Relaxed structures from a DFT study of these cases:
- tricarbonyl(1,3-cyclohexadiene)ruthenium adsorbed on a full inhibitor layer of acetic acid (bound by AcOH + NH2* → C2H3O2* + NH3; 4.3 per nm²) on amorphous Si3N4 with 4.3 NH2 and 4.3 NH per nm²
- the reaction Ru(chd)(CO)3 → Ru(chd)(CO)2* + CO (Ru(chd)(CO)3 = tricarbonyl(1,3-cyclohexadiene)ruthenium) at a full inhibitor layer of acetic acid (bound by AcOH + NH2* → C2H3O2* + NH3; 4.3 per nm²) on amorphous Si3N4 with 4.3 NH2 and 4.3 NH per nm²
- the reaction Ru(chd)(CO)3 → RuC9H8O3(NH2)* (in which the surface's Si-N bond parts, with what it took from the surface in brackets; Ru(chd)(CO)3 = tricarbonyl(1,3-cyclohexadiene)ruthenium) at a full inhibitor layer of acetic acid (bound by AcOH + NH2* → C2H3O2* + NH3; 4.3 per nm²) on amorphous Si3N4 with 4.3 NH2 and 4.3 NH per nm²
- the reaction [C2H3O2]* + Ru(chd)(CO)3 → [C2H3O2]Ru(chd)(CO)2* + CO (Ru(chd)(CO)3 = tricarbonyl(1,3-cyclohexadiene)ruthenium) at a full inhibitor layer of acetic acid (bound by AcOH + NH2* → C2H3O2* + NH3; 4.3 per nm²) on amorphous Si3N4 with 4.3 NH2 and 4.3 NH per nm²
- tricarbonyl(1,3-cyclohexadiene)ruthenium adsorbed on a full inhibitor layer of acetic acid (bound by AcOH + NH2* → C2H3O2* + NH3; 4.3 per nm²), less one molecule per cell, on amorphous Si3N4 with 4.3 NH2 and 4.3 NH per nm²
- the reaction Ru(chd)(CO)3 → RuC9H8O3(NH2)* (in which the surface's Si-N bond parts, with what it took from the surface in brackets; Ru(chd)(CO)3 = tricarbonyl(1,3-cyclohexadiene)ruthenium) at a full inhibitor layer of acetic acid (bound by AcOH + NH2* → C2H3O2* + NH3; 4.3 per nm²), less one molecule per cell, on amorphous Si3N4 with 4.3 NH2 and 4.3 NH per nm²
- the reaction Ru(chd)(CO)3 → Ru(chd)(CO)2* + CO (Ru(chd)(CO)3 = tricarbonyl(1,3-cyclohexadiene)ruthenium) at a full inhibitor layer of acetic acid (bound by AcOH + NH2* → C2H3O2* + NH3; 4.3 per nm²), less one molecule per cell, on amorphous Si3N4 with 4.3 NH2 and 4.3 NH per nm²
- the reaction [C2H3O2]* + Ru(chd)(CO)3 → [C2H3O2]Ru(chd)(CO)2* + CO (Ru(chd)(CO)3 = tricarbonyl(1,3-cyclohexadiene)ruthenium) at a full inhibitor layer of acetic acid (bound by AcOH + NH2* → C2H3O2* + NH3; 4.3 per nm²), less one molecule per cell, on amorphous Si3N4 with 4.3 NH2 and 4.3 NH per nm²

They can include metastable forms and reference structures, such as a clean host or a free molecule. Learned potentials proposed many of the starting structures, and made any amorphous part.

A slab (C16H40N42O10RuSi31), relaxed in r2SCAN+rVV10 with the first 39 atoms held:
140
Lattice="10.7284 0 0 0.5929 10.8538 0 0 0 27.5" pbc="T T F"
H 2.188 4.547 6
H 5.754 2.33 6.18
H 10.494 4.261 6.169
H 3.997 7.335 6.398
H 6.981 8.052 6.417
H 3.483 2.948 6.589
H 6.258 10.457 6.727
H 5.228 4.859 6.786
Si 1.007 4.577 6.898
H 1.956 8.568 7.009
H 10.335 1.802 7.178
N 3.734 6.919 7.282
Si 5.192 1.868 7.478
N 3.711 2.662 7.536
N 8.811 6.255 7.483
H 2.967 10.382 7.474
N 5.474 0.144 7.553
H 8.732 0.884 7.605
H 11.187 8.916 7.608
N 0.959 6.191 7.706
Si 7.428 7.49 7.714
N 8.138 0.096 7.828
Si 4.791 5.75 7.882
Si 2.231 7.385 7.867
N 10.335 8.554 8.019
N 1.193 3.546 8.275
Si 10.277 6.88 8.401
N 3.258 10.443 8.433
Si 10.619 2.415 8.501
N 6.178 6.616 8.522
Si 6.697 0.455 8.707
N 6.376 2.136 8.839
Si 2.889 3.427 8.774
Si 9.291 9.658 8.783
Si 8.696 4.95 8.914
N 7.897 8.588 8.904
N 9.094 3.269 8.985
N 3.942 4.813 9.137
N 2.371 7.853 9.543
Si 2.265 0.798 9.613
N 0.545 1.142 9.562
Si 3.479 9.262 9.639
Si 7.493 3.033 9.833
N 9.803 5.96 9.783
N 7.269 4.74 9.883
N 3.085 2.267 9.996
N 4.978 8.648 10.035
Si 6.638 8.917 10.038
Si 6.42 6.199 10.217
N 7.106 10.531 10.342
N 9.648 10.53 10.308
Si 3.93 5.091 10.829
N 3.415 10.566 10.809
Si 10.529 0.261 10.896
Si 1.957 7.075 11.108
N 7.035 7.589 11.089
N 5.005 6.291 11.234
N 2.301 5.345 11.281
Si 10.026 5.752 11.447
N 7.764 2.461 11.459
Si 8.433 10.329 11.503
Si 3.664 2.454 11.616
N 4.655 3.797 11.643
Si 4.694 7.941 11.641
N 0.96 9.679 11.619
N 10.52 4.109 11.8
N 11.101 7.056 11.754
N 3.026 7.996 12.14
N 4.741 1.256 12.193
N 10.481 1.364 12.264
Si 9.418 2.78 12.292
Si 1.436 4.238 12.316
N 8.954 8.856 12.345
Si 4.371 10.699 12.261
Si 10.631 8.571 12.443
Si 6.443 1.722 12.485
N 8.69 5.994 12.475
Si 7.939 7.495 12.504
N 2.215 2.705 12.56
H 4.892 4.111 12.581
N 5.27 9.273 12.627
N 7.4 0.382 12.893
Si 2.134 9.353 12.857
Si 1.283 1.393 13.181
H 8.598 5.319 13.232
N 2.927 10.838 13.311
H 5.39 9.1 13.62
H 7.769 10.663 13.696
O 6.257 2.751 13.814
N 9.022 3.298 13.883
O 1.282 4.895 13.874
O 7.039 7.55 13.933
N 0.849 8.822 13.883
O 3.483 5.054 14.282
H 8.404 2.735 14.444
H 9.835 3.566 14.424
O 0.831 1.787 14.742
C 2.337 5.153 14.663
H 0.901 8.171 14.653
H 9.572 0.146 14.994
C 5.878 2.265 15.017
C 7.71 7.53 15.109
O 5.725 1.083 15.229
O 8.916 7.468 15.164
O 3.739 8.212 15.212
H 4.949 4.052 15.678
C 0.671 0.92 15.755
C 10.009 0.426 15.953
C 5.715 3.355 16.026
H 1.06 6.191 16.044
H 6.647 3.922 16.098
C 1.924 5.526 16.053
C 3.418 8.826 16.143
H 5.982 6.9 16.188
C 6.795 7.62 16.288
H 6.333 8.61 16.301
H 9.417 1.251 16.362
O 1.626 0.66 16.46
H 1.614 4.612 16.569
H 2.753 5.977 16.591
H 10.585 10.443 16.645
H 5.45 2.934 16.992
H 7.356 7.465 17.206
Ru 2.909 9.756 17.671
H 5.749 10.315 17.917
C 1.411 8.702 18.051
O 0.602 7.954 18.405
H 3.582 1.347 18.502
H 4.898 7.982 18.522
C 4.87 10.146 18.527
C 3.432 0.353 18.913
C 4.36 8.84 18.916
C 2.254 0.01 19.633
H 1.526 0.802 19.78
C 3.852 8.661 20.333
H 3.323 7.708 20.403
C 2.923 9.821 20.732
H 1.918 9.451 20.944
H 4.705 8.593 21.02
H 3.279 10.292 21.656
